Relaxed surfaces of Sr5Al2Sb6 (Pbam)

Miller indices refer to the conventional cell with roughly a = 12.6 Å, b = 14.5 Å, c = 4.6 Å. A slab's termination, or an adsorbate's site, needn't be the most stable one. Unless it was free, the lattice is the bulk crystal's, which may come from another functional.

A (120) slab (8 Al, 24 Sb and 20 Sr atoms), relaxed in r2SCAN+rVV10 with the first 18 atoms held:
52
Lattice="4.5725 0 0 0 29.2765 0 0 0 27.8377" pbc="T T F"
Sr 0 7.504 11.777
Sb 2.286 9.946 11.803
Sb 2.286 4.945 12.184
Al 2.286 2.082 12.411
Sb 0 14.131 12.693
Sr 0 23.844 12.755
Sb 2.286 26.505 12.876
Sr 0 17.328 13.448
Sb 0 1.444 13.814
Sr 0 11.005 14.023
Sb 0 20.566 14.232
Sr 0 4.681 14.599
Sb 2.286 24.781 15.171
Sr 0 27.442 15.291
Sb 0 7.879 15.353
Al 2.286 19.928 15.636
Sb 2.286 17.065 15.863
Sb 2.286 12.063 16.244
Sr 0 0.031 7.72
Sb 0 8.86 7.945
Sr 0 23.249 8.276
Sb 2.286 13.845 8.792
Sb 0 26.283 8.992
Sr 0 16.078 9.208
Al 2.286 8.827 9.407
Sb 2.286 6.03 9.506
Sb 2.286 1.097 9.806
Sr 0 11.729 9.998
Sr 0 3.644 10.08
Al 2.286 25.408 10.298
Sb 2.286 22.651 10.444
Sb 2.286 17.734 10.959
Sr 0 20.099 10.996
Al 2.286 14.766 11.331
Sr 0 28.5 11.455
Sr 0 14.481 16.271
Al 2.286 7.276 16.718
Sr 0 22.655 16.786
Sr 0 1.97 17.074
Sb 2.286 4.317 17.076
Sb 2.286 28.799 17.53
Al 2.286 26.001 17.712
Sr 0 10.305 18.055
Sr 0 18.519 18.103
Sb 2.286 20.855 18.13
Sb 2.286 15.997 18.525
Al 2.286 13.218 18.605
Sr 0 5.985 18.826
Sb 0 25.099 18.946
Sb 2.286 8.2 19.257
Sr 0 28.081 19.632
Sb 0 13.306 20.06
